Relaxed structures: Fm-3m Co2FeSi(110) on Fm-3m Ca(110)

1 cell of Co2FeSi(110) on 1 of Ca(110), with [1-10] along [1-10]; the film is strained by −0.6% and −0.6% in the plane and +0.6% along its normal. The learned potential PET-MAD placed the film on the substrate, for up to three pairs of terminations. DFT then relaxed up to 6 Å on each side of the interface, with the rest of the substrate held and the rest of the film rigid, and the same atoms of each slab alone.

The interface (6 Ca, 12 Co, 6 Fe and 6 Si atoms), relaxed in r2SCAN+rVV10:
30
Lattice="3.928 0 0 0 5.555 0 0 0 34.56" pbc="T T F"
Ca 1.958 2.772 6.653
Ca 3.927 5.55 8.544
Ca 1.97 2.779 10.479
Ca 3.848 5.553 12.312
Ca 1.014 2.772 14.726
Ca 2.816 5.549 15.682
Fe 0.83 2.756 17.89
Co 2.794 1.4 18.045
Co 2.794 4.112 18.041
Si 0.834 5.534 18.003
Fe 2.793 5.533 19.932
Co 0.828 1.377 19.968
Si 2.793 2.756 19.953
Co 0.829 4.134 19.968
Co 2.792 1.367 21.942
Fe 0.828 2.756 21.933
Co 2.792 4.144 21.942
Si 0.828 5.533 21.926
Co 0.823 1.367 23.907
Si 2.787 2.756 23.907
Co 0.823 4.145 23.907
Fe 2.787 5.533 23.907
Co 2.787 1.367 25.895
Fe 0.823 2.756 25.895
Co 2.787 4.145 25.895
Si 0.823 5.533 25.895
Co 0.823 1.367 27.883
Si 2.787 2.756 27.883
Co 0.823 4.145 27.883
Fe 2.787 5.533 27.883

The strained slab of Fm-3m Co2FeSi(110) alone (12 Co, 6 Fe and 6 Si atoms), relaxed in r2SCAN+rVV10:
24
Lattice="3.928 0 0 0 5.555 0 0 0 23.04" pbc="T T F"
Fe 0.821 2.76 6.55
Si 0.821 5.537 6.545
Co 2.785 1.326 6.664
Co 2.785 4.194 6.664
Si 2.785 2.76 8.512
Co 0.821 1.38 8.58
Co 0.821 4.14 8.58
Fe 2.785 5.537 8.57
Fe 0.821 2.76 10.533
Si 0.821 5.537 10.535
Co 2.785 1.378 10.553
Co 2.785 4.142 10.553
Co 0.821 1.371 12.514
Si 2.785 2.76 12.514
Co 0.821 4.149 12.514
Fe 2.785 5.537 12.514
Co 2.785 1.371 14.502
Fe 0.821 2.76 14.502
Co 2.785 4.149 14.502
Si 0.821 5.537 14.502
Co 0.821 1.371 16.49
Si 2.785 2.76 16.49
Co 0.821 4.149 16.49
Fe 2.785 5.537 16.49
